Ni5LiP (P4/mmm)

This crystal was modelled from Ni5ZnP (P4/mmm; itself a constructed crystal) by replacing Zn by Li.

r2SCAN: meta-GGA DFT (our DFT code), gave the structure
HSE06: hybrid DFT (our DFT code), relaxed for itself
PBEsol: plane-wave DFT (our DFT code), relaxed for itself

Computing times, on virtual CPUs of a shared AMD EPYC server
Method | k-points | One run
r2SCAN (our DFT code) | 10×10×6 | 79 s on 1 CPU
r2SCAN (VASP) | 10×10×6 | not given
PBEsol (our DFT code) | 10×10×6 | 43 s on 1 CPU
r2SCAN+SOC (VASP) | 10×10×6 | not given
MS-B86bl (VASP) | 10×10×6 | not given
r2SCAN+rVV10 (our DFT code) | 10×10×6 | 67 s on 1 CPU
HISS (our DFT code) | 8×8×5 | 42 s on 6 CPUs
HSE06 (our DFT code) | 8×8×5 | 49 s on 6 CPUs
PBEsol+DMFT (w2dynamics) | 16×16×8 | not given
One run is the wall time to compute the 7-atom cell from scratch, at fixed geometry with those k-points, plus any analysis of its bands, orbitals and charges, which differs between methods. DMFT's k-points and times are for primitive cells, which can have fewer atoms, and one run covers its bands and all the iterations of its loop.

r2SCAN tends to overstate a metal's moments. The formation energy's elemental references include orthorhombic P. HSE06 tends to make a metal's bands too wide and its moments too large, so a GGA is often nearer to measurement. The density of states is a broadened average over interpolated bands, and can be 20% or more from the value at the Fermi level itself. The spins were started parallel, and another order may lie lower. A review of the runs doubts the density of states from HSE06 (our DFT code), as the run may have ended in a false, metastable or unconverged electronic or spin state.

data_Ni5LiP
_symmetry_space_group_name_H-M 'P4/mmm'
_symmetry_Int_Tables_number 123
_cell_length_a 3.535
_cell_length_b 3.535
_cell_length_c 6.196
_cell_angle_alpha 90
_cell_angle_beta 90
_cell_angle_gamma 90
loop_
_atom_site_label
_atom_site_fract_x
_atom_site_fract_y
_atom_site_fract_z
P1 0 0 0.5
Ni1 0 0 0
Ni2 0 0.5 0.2868
Li1 0.5 0.5 0

At 0 K, PBEsol finds no imaginary vibration at the zone centre, though HSE06 finds it unstable against strain.

Formation energy (eV/atom): r2SCAN gives −0.183, HSE06 gives −0.235, PBEsol gives −0.220
Spin moment per atom (μB): r2SCAN gives 0.16, HSE06 gives 0.18, PBEsol gives 0.07
Volume per atom (Å³): r2SCAN gives 11.06, HSE06 gives 11.20, PBEsol gives 10.95
Bulk modulus (GPa): r2SCAN gives 162, PBEsol gives 168
Density of states at E_F (states/eV per atom): r2SCAN gives 0.82, HSE06 gives 0.30, PBEsol gives 1.08
Shear modulus (GPa): r2SCAN gives 75, PBEsol gives 72

It has no band gap in r2SCAN, and the states at the Fermi level are mainly Ni d. It has none in HISS or HSE06 either. Dynamical mean-field theory (PBEsol+DMFT in w2dynamics; U = 8.5 eV and J = 0.93 eV on Ni d; a static U of 2 eV on P p) describes the paramagnet at 600 K. Such results depend on U and J, and some true Mott insulators stay metals. The paramagnet is a Fermi liquid. It has a mass enhancement of 1.7 and no large unscreened d moment.